Relaxed structures: In0.1875Al0.125Ga0.6875As0.8125P0.1875/GaAs0.8125P0.1875 on GaAs(001)

Each layer is strained to the substrate's lattice, and an alloy is one quasirandom cell.

A superlattice of the two layers (Al4As39Ga40In4P9), relaxed in r2SCAN:
96
Lattice="7.9917 0 0 0 7.9917 0 0 0 33.918" pbc="T T T"
Ga 3.994 7.947 0.688
Ga 0.01 0.007 0.759
Al 4.04 4.04 0.768
In 7.959 3.98 0.81
As 5.962 0.01 2.128
As 2.038 0.009 2.162
P 5.884 3.985 2.246
As 2.115 3.991 2.263
Ga 5.956 5.983 3.519
Al 2.087 1.98 3.643
Ga 5.904 2.008 3.585
Ga 2.036 6.02 3.607
As 7.975 1.923 4.917
As 7.956 6.065 4.904
As 4.037 5.995 5.018
P 4.015 2.007 5.051
Ga 4.024 0.033 6.379
Ga 4.061 3.974 6.44
Ga 7.949 7.981 6.397
In 7.926 4.004 6.465
As 2.008 7.919 7.751
As 5.967 0.008 7.852
As 2.1 4.083 7.87
P 5.888 3.986 7.962
In 2.031 1.97 9.337
Ga 5.943 2.008 9.291
Ga 2.044 6.034 9.304
Ga 5.947 5.982 9.272
As 7.874 1.926 10.749
As 7.979 6.067 10.652
As 4.011 5.998 10.784
As 4.101 2.004 10.883
Ga 4.023 7.972 12.229
Ga 7.95 7.974 12.188
Al 4.057 4.021 12.264
In 7.935 4.018 12.253
As 1.986 0.01 13.604
As 2.095 3.989 13.704
P 5.894 4.006 13.745
As 5.993 7.972 13.667
Ga 2.008 6.018 15.049
Al 2.047 1.98 15.086
Ga 5.937 2.02 15.069
Ga 5.973 5.962 15.067
As 7.985 2.003 16.447
As 7.991 5.987 16.449
P 3.995 1.983 16.457
As 3.987 6.009 16.48
Ga 4.002 0.051 17.845
Ga 3.99 3.945 17.822
Ga 0.002 3.999 17.87
Ga 7.981 7.987 17.858
As 2.003 0.003 19.259
As 5.985 0 19.271
As 2.011 3.991 19.265
As 5.978 3.995 19.258
Ga 1.994 1.995 20.67
Ga 5.997 2 20.669
Ga 2.049 5.995 20.683
Ga 5.943 5.991 20.687
As 0 1.998 22.086
As 3.996 1.996 22.065
As 0.001 5.992 22.06
P 3.995 5.994 22.057
Ga 3.997 4.042 23.425
Ga 3.997 7.944 23.427
Ga 0.001 4.003 23.488
Ga 0.001 7.984 23.489
As 2.021 4.005 24.868
As 5.973 4.005 24.869
As 2.023 7.981 24.872
As 5.972 7.981 24.872
Ga 2.054 1.999 26.276
Ga 5.943 1.999 26.277
Ga 2.048 5.99 26.291
Ga 5.949 5.991 26.293
P 3.998 2.003 27.642
P 3.998 5.987 27.645
As 0.004 1.996 27.653
As 0.004 5.993 27.654
Ga 3.996 7.99 28.95
Ga 4 3.996 28.978
Ga 0.003 4.002 29.065
Ga 0.007 7.983 29.068
As 2.027 4.004 30.437
As 5.973 4.002 30.44
As 2.047 7.979 30.424
As 5.954 7.979 30.409
Ga 2.04 1.991 31.822
Ga 5.968 1.979 31.816
Ga 2.075 5.996 31.871
Ga 5.933 6.006 31.86
As 0.006 1.915 33.171
As 0.003 6.069 33.198
As 4.006 2.015 33.274
P 4.01 5.976 33.274
